Relaxed crystal structures

La24MnTi7O48 (Cm), relaxed in HSE06:
{"group": "Cm", "cell": {"a": 11.497, "b": 18.87, "c": 11.822, "beta": 90.12}, "sites": [["La", "2a", 0, 0, 0], ["La", "2a", 0.2449, 0, 0.7915], ["La", "2a", 0.4925, 0, 0.0035], ["La", "2a", 0.7438, 0, 0.7948], ["La", "4b", 0.0116, 0.1531, 0.7887], ["La", "4b", 0.0132, 0.4019, 0.2891], ["La", "4b", 0.0159, 0.3494, 0.79], ["La", "4b", 0.0219, 0.0983, 0.2898], ["La", "4b", 0.2452, 0.2515, 0.2931], ["La", "4b", 0.2635, 0.346, 0.0031], ["La", "4b", 0.2647, 0.401, 0.5093], ["La", "4b", 0.2671, 0.1498, 0.0086], ["La", "4b", 0.2678, 0.0956, 0.5008], ["La", "4b", 0.496, 0.251, 0.5015], ["Mn", "2a", 0.2806, 0, 0.2112], ["Ti", "2a", 0.0335, 0, 0.5897], ["Ti", "2a", 0.5316, 0, 0.585], ["Ti", "2a", 0.7884, 0, 0.2063], ["Ti", "4b", 0.0323, 0.2509, 0.0858], ["Ti", "4b", 0.2819, 0.2455, 0.7046], ["O", "2a", 0.1064, 0, 0.1832], ["O", "2a", 0.1146, 0, 0.4459], ["O", "2a", 0.3672, 0, 0.3635], ["O", "2a", 0.3684, 0, 0.6172], ["O", "2a", 0.6153, 0, 0.4496], ["O", "2a", 0.6292, 0, 0.1897], ["O", "2a", 0.8539, 0, 0.3454], ["O", "2a", 0.8694, 0, 0.6158], ["O", "4b", 0.114, 0.2529, 0.9475], ["O", "4b", 0.1166, 0.0791, 0.6531], ["O", "4b", 0.118, 0.2516, 0.6843], ["O", "4b", 0.1194, 0.1734, 0.1596], ["O", "4b", 0.1212, 0.4247, 0.6622], ["O", "4b", 0.1224, 0.3259, 0.1604], ["O", "4b", 0.1313, 0.4204, 0.9123], ["O", "4b", 0.1316, 0.0799, 0.9086], ["O", "4b", 0.1317, 0.3297, 0.4118], ["O", "4b", 0.1337, 0.1706, 0.41], ["O", "4b", 0.3616, 0.4265, 0.1392], ["O", "4b", 0.3661, 0.2493, 0.8494], ["O", "4b", 0.3682, 0.3259, 0.6384], ["O", "4b", 0.3692, 0.1725, 0.6369], ["O", "4b", 0.3689, 0.2519, 0.1131], ["O", "4b", 0.3769, 0.0787, 0.1343], ["O", "4b", 0.3808, 0.0786, 0.8846], ["O", "4b", 0.3822, 0.4196, 0.8881], ["O", "4b", 0.3831, 0.1713, 0.385], ["O", "4b", 0.3833, 0.3313, 0.3856]]}

La24ScTi7O48 (Cm), relaxed in HSE06:
{"group": "Cm", "cell": {"a": 11.519, "b": 18.872, "c": 11.813, "beta": 90.02}, "sites": [["La", "2a", 0, 0, 0], ["La", "2a", 0.2465, 0, 0.7887], ["La", "2a", 0.4954, 0, 0.9994], ["La", "2a", 0.746, 0, 0.7936], ["La", "4b", 0.0156, 0.151, 0.7867], ["La", "4b", 0.0178, 0.3492, 0.7854], ["La", "4b", 0.0202, 0.0944, 0.3019], ["La", "4b", 0.0198, 0.4008, 0.2894], ["La", "4b", 0.2484, 0.2504, 0.2929], ["La", "4b", 0.2601, 0.3453, 0.0027], ["La", "4b", 0.2681, 0.1515, 0.0019], ["La", "4b", 0.2689, 0.0974, 0.5048], ["La", "4b", 0.2709, 0.4012, 0.5078], ["La", "4b", 0.4968, 0.2499, 0.5011], ["Sc", "2a", 0.2835, 0, 0.2109], ["Ti", "2a", 0.0285, 0, 0.5792], ["Ti", "2a", 0.5356, 0, 0.5824], ["Ti", "2a", 0.7885, 0, 0.2027], ["Ti", "4b", 0.0334, 0.2445, 0.0918], ["Ti", "4b", 0.2832, 0.2479, 0.7099], ["O", "2a", 0.1109, 0, 0.1788], ["O", "2a", 0.1259, 0, 0.4274], ["O", "2a", 0.3726, 0, 0.6129], ["O", "2a", 0.3741, 0, 0.3536], ["O", "2a", 0.6154, 0, 0.4455], ["O", "2a", 0.6292, 0, 0.1844], ["O", "2a", 0.8502, 0, 0.3439], ["O", "2a", 0.8714, 0, 0.6166], ["O", "4b", 0.1179, 0.1713, 0.1576], ["O", "4b", 0.1186, 0.2496, 0.9454], ["O", "4b", 0.1202, 0.2496, 0.683], ["O", "4b", 0.121, 0.3256, 0.1561], ["O", "4b", 0.1215, 0.0746, 0.6532], ["O", "4b", 0.1253, 0.4248, 0.6606], ["O", "4b", 0.1316, 0.4207, 0.9102], ["O", "4b", 0.1336, 0.0792, 0.9063], ["O", "4b", 0.1355, 0.3299, 0.4095], ["O", "4b", 0.1368, 0.1708, 0.409], ["O", "4b", 0.363, 0.2467, 0.8481], ["O", "4b", 0.3625, 0.4264, 0.1382], ["O", "4b", 0.3695, 0.2497, 0.109], ["O", "4b", 0.3706, 0.0761, 0.1349], ["O", "4b", 0.3721, 0.324, 0.6345], ["O", "4b", 0.3756, 0.174, 0.6329], ["O", "4b", 0.3835, 0.0791, 0.8829], ["O", "4b", 0.3833, 0.4188, 0.8868], ["O", "4b", 0.3838, 0.3281, 0.3813], ["O", "4b", 0.3852, 0.1698, 0.3824]]}

La24ScTi7O48 (Cm), relaxed in r2SCAN+U:
{"group": "Cm", "cell": {"a": 11.554, "b": 18.903, "c": 11.829, "beta": 90.8}, "sites": [["La", "2a", 0, 0, 0], ["La", "2a", 0.2474, 0, 0.7909], ["La", "2a", 0.4991, 0, 0.0015], ["La", "2a", 0.7469, 0, 0.7921], ["La", "4b", 0.0141, 0.1525, 0.7875], ["La", "4b", 0.0139, 0.4034, 0.2905], ["La", "4b", 0.0164, 0.0991, 0.2872], ["La", "4b", 0.019, 0.3468, 0.7935], ["La", "4b", 0.2473, 0.2504, 0.2916], ["La", "4b", 0.2674, 0.0956, 0.5007], ["La", "4b", 0.2667, 0.1539, 0.0006], ["La", "4b", 0.2685, 0.4021, 0.5055], ["La", "4b", 0.2722, 0.3461, 0.0006], ["La", "4b", 0.4995, 0.2501, 0.5008], ["Sc", "2a", 0.783, 0, 0.206], ["Ti", "2a", 0.0351, 0, 0.5881], ["Ti", "2a", 0.2828, 0, 0.2007], ["Ti", "2a", 0.5351, 0, 0.5893], ["Ti", "4b", 0.0357, 0.2539, 0.0885], ["Ti", "4b", 0.2835, 0.2461, 0.7018], ["O", "2a", 0.1179, 0, 0.1884], ["O", "2a", 0.1192, 0, 0.4474], ["O", "2a", 0.3619, 0, 0.3529], ["O", "2a", 0.3707, 0, 0.6162], ["O", "2a", 0.6099, 0, 0.1858], ["O", "2a", 0.6186, 0, 0.4478], ["O", "2a", 0.865, 0, 0.3537], ["O", "2a", 0.8714, 0, 0.618], ["O", "4b", 0.1185, 0.4206, 0.6548], ["O", "4b", 0.1192, 0.1719, 0.1514], ["O", "4b", 0.1204, 0.0793, 0.6523], ["O", "4b", 0.12, 0.2507, 0.6836], ["O", "4b", 0.1202, 0.2523, 0.9454], ["O", "4b", 0.1206, 0.3294, 0.1546], ["O", "4b", 0.1342, 0.079, 0.9079], ["O", "4b", 0.1342, 0.1711, 0.4074], ["O", "4b", 0.134, 0.3298, 0.4078], ["O", "4b", 0.1358, 0.4206, 0.9096], ["O", "4b", 0.367, 0.2531, 0.8515], ["O", "4b", 0.3703, 0.1739, 0.6362], ["O", "4b", 0.3707, 0.0751, 0.1333], ["O", "4b", 0.3711, 0.4233, 0.1342], ["O", "4b", 0.3725, 0.326, 0.6363], ["O", "4b", 0.3725, 0.2496, 0.1172], ["O", "4b", 0.3831, 0.1707, 0.3848], ["O", "4b", 0.3844, 0.0801, 0.8831], ["O", "4b", 0.3839, 0.3296, 0.3846], ["O", "4b", 0.3845, 0.4212, 0.8837]]}

La24GaTi7O48 (Cm), relaxed in HSE06:
{"group": "Cm", "cell": {"a": 11.48, "b": 18.882, "c": 11.814, "beta": 90.21}, "sites": [["La", "2a", 0, 0, 0], ["La", "2a", 0.2442, 0, 0.788], ["La", "2a", 0.4938, 0, 0.9989], ["La", "2a", 0.744, 0, 0.7934], ["La", "4b", 0.0135, 0.1508, 0.7858], ["La", "4b", 0.0152, 0.3495, 0.7845], ["La", "4b", 0.0145, 0.4015, 0.2886], ["La", "4b", 0.0209, 0.0943, 0.302], ["La", "4b", 0.2454, 0.2509, 0.2923], ["La", "4b", 0.2601, 0.3455, 0.003], ["La", "4b", 0.265, 0.1503, 0.0048], ["La", "4b", 0.2656, 0.097, 0.5033], ["La", "4b", 0.2694, 0.4011, 0.5066], ["La", "4b", 0.494, 0.2496, 0.5005], ["Ga", "2a", 0.2868, 0, 0.2057], ["Ti", "2a", 0.0244, 0, 0.5788], ["Ti", "2a", 0.5329, 0, 0.5819], ["Ti", "2a", 0.7871, 0, 0.2031], ["Ti", "4b", 0.0314, 0.2456, 0.091], ["Ti", "4b", 0.2812, 0.248, 0.7094], ["O", "2a", 0.1164, 0, 0.4324], ["O", "2a", 0.1273, 0, 0.1813], ["O", "2a", 0.3582, 0, 0.3486], ["O", "2a", 0.3698, 0, 0.6102], ["O", "2a", 0.6046, 0, 0.4417], ["O", "2a", 0.6277, 0, 0.1836], ["O", "2a", 0.8468, 0, 0.3452], ["O", "2a", 0.8673, 0, 0.6169], ["O", "4b", 0.1142, 0.1705, 0.1569], ["O", "4b", 0.1158, 0.3276, 0.154], ["O", "4b", 0.1174, 0.2496, 0.6836], ["O", "4b", 0.1189, 0.0743, 0.6537], ["O", "4b", 0.1199, 0.2486, 0.9487], ["O", "4b", 0.1234, 0.4251, 0.6603], ["O", "4b", 0.1304, 0.4203, 0.9099], ["O", "4b", 0.1315, 0.0787, 0.906], ["O", "4b", 0.1325, 0.3303, 0.4082], ["O", "4b", 0.134, 0.1716, 0.4092], ["O", "4b", 0.3634, 0.2484, 0.8467], ["O", "4b", 0.3636, 0.4268, 0.1391], ["O", "4b", 0.3672, 0.0748, 0.1351], ["O", "4b", 0.3667, 0.2492, 0.1112], ["O", "4b", 0.3694, 0.324, 0.6336], ["O", "4b", 0.3722, 0.1733, 0.6326], ["O", "4b", 0.3816, 0.0792, 0.8828], ["O", "4b", 0.3819, 0.1699, 0.3821], ["O", "4b", 0.382, 0.3282, 0.38], ["O", "4b", 0.3824, 0.4195, 0.8878]]}

La24MgTi7O48 (Cm), relaxed in HSE06:
{"group": "Cm", "cell": {"a": 11.476, "b": 18.916, "c": 11.827, "beta": 90.41}, "sites": [["La", "2a", 0, 0, 0], ["La", "2a", 0.2448, 0, 0.2108], ["La", "2a", 0.4896, 0, 0.0019], ["La", "2a", 0.746, 0, 0.2086], ["La", "4b", 0.2204, 0.1507, 0.9879], ["La", "4b", 0.2243, 0.0948, 0.5025], ["La", "4b", 0.2272, 0.3469, 0.9988], ["La", "4b", 0.2304, 0.4033, 0.4993], ["La", "4b", 0.2479, 0.2517, 0.7124], ["La", "4b", 0.4697, 0.1015, 0.7195], ["La", "4b", 0.4695, 0.1513, 0.2085], ["La", "4b", 0.4759, 0.3462, 0.1988], ["La", "4b", 0.4815, 0.4016, 0.7168], ["La", "4b", 0.4925, 0.2492, 0.5044], ["Mg", "2a", 0.2105, 0, 0.792], ["Ti", "2a", 0.459, 0, 0.4131], ["Ti", "2a", 0.7043, 0, 0.7973], ["Ti", "2a", 0.9575, 0, 0.4058], ["Ti", "4b", 0.2036, 0.2512, 0.2994], ["Ti", "4b", 0.4664, 0.2584, 0.9264], ["O", "2a", 0.1238, 0, 0.3841], ["O", "2a", 0.1308, 0, 0.6414], ["O", "2a", 0.3746, 0, 0.5522], ["O", "2a", 0.3821, 0, 0.8164], ["O", "2a", 0.6243, 0, 0.3886], ["O", "2a", 0.6414, 0, 0.6577], ["O", "2a", 0.8641, 0, 0.8121], ["O", "2a", 0.871, 0, 0.545], ["O", "4b", 0.1062, 0.4198, 0.1169], ["O", "4b", 0.1081, 0.1711, 0.6159], ["O", "4b", 0.1077, 0.3315, 0.6159], ["O", "4b", 0.1107, 0.0773, 0.1207], ["O", "4b", 0.1207, 0.076, 0.8647], ["O", "4b", 0.1255, 0.2557, 0.8871], ["O", "4b", 0.1272, 0.3235, 0.3663], ["O", "4b", 0.128, 0.1777, 0.3627], ["O", "4b", 0.1301, 0.4273, 0.865], ["O", "4b", 0.1389, 0.2551, 0.1595], ["O", "4b", 0.3574, 0.4221, 0.0918], ["O", "4b", 0.3582, 0.0794, 0.0924], ["O", "4b", 0.3579, 0.1705, 0.5927], ["O", "4b", 0.3609, 0.3294, 0.5932], ["O", "4b", 0.3632, 0.2501, 0.3187], ["O", "4b", 0.366, 0.327, 0.8434], ["O", "4b", 0.3713, 0.1764, 0.8426], ["O", "4b", 0.3749, 0.4202, 0.3433], ["O", "4b", 0.3766, 0.0796, 0.3476], ["O", "4b", 0.3792, 0.2518, 0.0657]]}

La24InTi7O48 (P1), relaxed in HSE06:
{"group": "P1", "cell": {"a": 11.064, "b": 11.926, "c": 11.126, "alpha": 90, "beta": 117.5, "gamma": 90.59}, "sites": [["La", "1a", 0.7524, 0.3964, 0.2524], ["La", "1a", -0.0015, 0.6008, 0.5038], ["La", "1a", 0.3227, 0.1219, 0.6232], ["La", "1a", 0.8687, 0.8955, 0.5893], ["La", "1a", 0.1327, 0.1038, 0.8266], ["La", "1a", 0.0647, 0.9004, 0.3803], ["La", "1a", 0.491, 0.8981, 0.5074], ["La", "1a", 0.7438, 0.1082, 0.7528], ["La", "1a", 0.0647, 0.5937, 0.893], ["La", "1a", 0.6517, 0.4154, 0.8332], ["La", "1a", 0.8781, 0.6452, 0.1263], ["La", "1a", 0.8437, 0.3729, 0.6259], ["La", "1a", 0.2523, 0.403, 0.7564], ["La", "1a", 0.4984, 0.6075, 0.0057], ["La", "1a", 0.8394, 0.1325, 0.1294], ["La", "1a", 0.3708, 0.8825, 0.0924], ["La", "1a", 0.6285, 0.0988, 0.3277], ["La", "1a", 0.5648, 0.9111, 0.8897], ["La", "1a", -0.0056, 0.9, 0.0028], ["La", "1a", 0.2504, 0.1066, 0.2547], ["La", "1a", 0.586, 0.6055, 0.4039], ["La", "1a", 0.1272, 0.3938, 0.3247], ["La", "1a", 0.382, 0.6103, 0.5876], ["La", "1a", 0.3342, 0.3971, 0.1422], ["In", "1a", 0.9749, 0.1492, 0.4844], ["Ti", "1a", 0.1992, 0.8061, 0.7173], ["Ti", "1a", 0.7045, 0.7015, 0.7357], ["Ti", "1a", 0.9738, 0.3108, 0.9592], ["Ti", "1a", 0.4633, 0.2007, 0.9564], ["Ti", "1a", 0.7058, 0.8281, 0.2241], ["Ti", "1a", 0.2168, 0.6921, 0.2175], ["Ti", "1a", 0.4721, 0.3143, 0.4663], ["O", "1a", 0.1566, 0.2248, 0.6617], ["O", "1a", 0.8773, 0.7449, 0.3212], ["O", "1a", 0.804, -0.0584, 0.3574], ["O", "1a", 0.1405, 0.9458, 0.662], ["O", "1a", 0.9361, 0.2881, 0.2561], ["O", "1a", 0.0501, 0.7371, 0.7111], ["O", "1a", 0.7925, 0.2592, 0.4317], ["O", "1a", 0.1996, 0.7445, 0.5684], ["O", "1a", 0.9354, 0.9883, 0.7921], ["O", "1a", 0.0276, 0.0158, 0.1931], ["O", "1a", 0.2768, 0.9875, 0.4478], ["O", "1a", 0.6805, 0.0134, 0.5405], ["O", "1a", 0.8713, 0.7142, 0.8974], ["O", "1a", 0.6354, 0.2934, 0.6298], ["O", "1a", 0.6155, 0.5606, 0.6427], ["O", "1a", 0.8853, 0.4471, 0.8605], ["O", "1a", 0.7049, 0.7571, 0.5672], ["O", "1a", 0.8019, 0.254, 0.9472], ["O", "1a", 0.5461, 0.7701, 0.7176], ["O", "1a", 0.9695, 0.2377, 0.8111], ["O", "1a", 0.6979, 0.5079, 0.0407], ["O", "1a", 0.7859, 0.5077, 0.4523], ["O", "1a", 0.0381, 0.4874, 0.697], ["O", "1a", 0.4459, 0.5217, 0.7956], ["O", "1a", 0.6222, 0.2081, 0.1179], ["O", "1a", 0.3591, 0.7944, 0.8769], ["O", "1a", 0.3927, 0.0656, 0.8802], ["O", "1a", 0.5926, 0.9484, 0.1206], ["O", "1a", 0.4699, 0.2735, 0.8175], ["O", "1a", 0.5696, 0.75, 0.2344], ["O", "1a", 0.3209, 0.2651, 0.9649], ["O", "1a", 0.6871, 0.7635, 0.059], ["O", "1a", 0.4357, 0.9828, 0.2921], ["O", "1a", 0.527, 0.0217, 0.6948], ["O", "1a", 0.7753, 0.9984, 0.945], ["O", "1a", 0.1936, 0.0098, 0.0362], ["O", "1a", 0.3756, 0.7087, 0.3896], ["O", "1a", 0.1308, 0.2835, 0.1252], ["O", "1a", 0.1563, 0.545, 0.1514], ["O", "1a", 0.4049, 0.4522, 0.3901], ["O", "1a", 0.1832, 0.7558, 0.0443], ["O", "1a", 0.3012, 0.2413, 0.4468], ["O", "1a", 0.0733, 0.7795, 0.2164], ["O", "1a", 0.4513, 0.2314, 0.3026], ["O", "1a", 0.1956, 0.49, 0.5379], ["O", "1a", 0.2827, 0.5156, 0.9512], ["O", "1a", 0.5356, 0.4967, 0.1968], ["O", "1a", 0.9482, 0.5158, 0.2968]]}

La24Ti7SbO48 (Cm), relaxed in HSE06:
{"group": "Cm", "cell": {"a": 11.581, "b": 18.888, "c": 11.875, "beta": 91.25}, "sites": [["La", "2a", 0, 0, 0], ["La", "2a", 0.244, 0, 0.788], ["La", "2a", 0.4953, 0, 0.9926], ["La", "2a", 0.7396, 0, 0.7912], ["La", "4b", 0.0116, 0.3467, 0.7877], ["La", "4b", 0.0135, 0.0958, 0.2906], ["La", "4b", 0.0143, 0.3996, 0.2909], ["La", "4b", 0.2463, 0.2496, 0.2946], ["La", "4b", 0.2612, 0.1557, 0.9899], ["La", "4b", 0.2657, 0.0981, 0.5035], ["La", "4b", 0.2674, 0.4053, 0.4983], ["La", "4b", 0.2705, 0.3642, 0.0247], ["La", "4b", 0.4972, 0.2506, 0.5005], ["La", "4b", 0.4997, 0.3522, 0.7814], ["Ti", "2a", 0.0235, 0, 0.5658], ["Ti", "2a", 0.2877, 0, 0.2002], ["Ti", "2a", 0.5325, 0, 0.59], ["Ti", "4b", 0.0303, 0.2441, 0.088], ["Ti", "4b", 0.2755, 0.2452, 0.6966], ["Sb", "2a", 0.7329, 0, 0.1889], ["O", "2a", 0.1304, 0, 0.1907], ["O", "2a", 0.1377, 0, 0.451], ["O", "2a", 0.3553, 0, 0.3406], ["O", "2a", 0.3668, 0, 0.6155], ["O", "2a", 0.552, 0, 0.1864], ["O", "2a", 0.6152, 0, 0.4498], ["O", "2a", 0.8706, 0, 0.6319], ["O", "2a", 0.9198, 0, 0.4252], ["O", "4b", 0.0803, 0.2397, 0.9458], ["O", "4b", 0.0944, 0.0751, 0.6386], ["O", "4b", 0.0987, 0.322, 0.1495], ["O", "4b", 0.1085, 0.2476, 0.689], ["O", "4b", 0.1132, 0.4206, 0.651], ["O", "4b", 0.1234, 0.1803, 0.1591], ["O", "4b", 0.1268, 0.4187, 0.9062], ["O", "4b", 0.1311, 0.0808, 0.8929], ["O", "4b", 0.1335, 0.3274, 0.408], ["O", "4b", 0.1337, 0.1711, 0.4068], ["O", "4b", 0.3399, 0.2344, 0.843], ["O", "4b", 0.3486, 0.0763, 0.1316], ["O", "4b", 0.356, 0.3211, 0.6265], ["O", "4b", 0.3709, 0.2522, 0.1069], ["O", "4b", 0.3741, 0.4201, 0.882], ["O", "4b", 0.3748, 0.174, 0.6305], ["O", "4b", 0.3771, 0.0784, 0.8811], ["O", "4b", 0.3806, 0.1708, 0.3838], ["O", "4b", 0.3836, 0.3297, 0.3814], ["O", "4b", 0.4293, 0.4088, 0.1158]]}

La24BiTi7O48 (Cm), relaxed in HSE06:
{"group": "Cm", "cell": {"a": 11.581, "b": 18.807, "c": 11.869, "beta": 90.28}, "sites": [["La", "2a", 0, 0, 0], ["La", "2a", 0.2437, 0, 0.7843], ["La", "2a", 0.4934, 0, 0.9928], ["La", "2a", 0.7442, 0, 0.7974], ["La", "4b", 0.0019, 0.1462, 0.7858], ["La", "4b", 0.0019, 0.2502, 0.4952], ["La", "4b", 0.0117, 0.3447, 0.792], ["La", "4b", 0.0194, 0.097, 0.28], ["La", "4b", 0.0221, 0.3969, 0.2757], ["La", "4b", 0.2501, 0.2486, 0.2893], ["La", "4b", 0.2609, 0.1546, 0.9929], ["La", "4b", 0.2657, 0.357, 0.024], ["La", "4b", 0.2678, 0.0963, 0.4936], ["La", "4b", 0.275, 0.4051, 0.4922], ["Bi", "2a", 0.7804, 0, 0.1943], ["Ti", "2a", 0.0255, 0, 0.5695], ["Ti", "2a", 0.2937, 0, 0.198], ["Ti", "2a", 0.5388, 0, 0.59], ["Ti", "4b", 0.0228, 0.2285, 0.0862], ["Ti", "4b", 0.2803, 0.2472, 0.6956], ["O", "2a", 0.1329, 0, 0.1846], ["O", "2a", 0.1354, 0, 0.4507], ["O", "2a", 0.342, 0, 0.3446], ["O", "2a", 0.3787, 0, 0.6032], ["O", "2a", 0.517, 0, 0.1832], ["O", "2a", 0.605, 0, 0.4533], ["O", "2a", 0.8732, 0, 0.6399], ["O", "2a", 0.919, 0, 0.4351], ["O", "4b", 0.079, 0.2345, 0.9444], ["O", "4b", 0.0994, 0.075, 0.6409], ["O", "4b", 0.0994, 0.3128, 0.1492], ["O", "4b", 0.1101, 0.4257, 0.657], ["O", "4b", 0.1173, 0.2483, 0.686], ["O", "4b", 0.1266, 0.4153, 0.9076], ["O", "4b", 0.1294, 0.0772, 0.8927], ["O", "4b", 0.1363, 0.1707, 0.4062], ["O", "4b", 0.1394, 0.3289, 0.4086], ["O", "4b", 0.1408, 0.1773, 0.1631], ["O", "4b", 0.343, 0.0782, 0.1247], ["O", "4b", 0.3425, 0.2435, 0.8386], ["O", "4b", 0.3572, 0.3224, 0.6279], ["O", "4b", 0.3666, 0.2432, 0.1032], ["O", "4b", 0.368, 0.1745, 0.632], ["O", "4b", 0.3747, 0.4214, 0.8857], ["O", "4b", 0.3779, 0.0793, 0.8745], ["O", "4b", 0.3866, 0.1704, 0.3818], ["O", "4b", 0.3906, 0.3297, 0.3806], ["O", "4b", 0.4545, 0.3686, 0.0935]]}
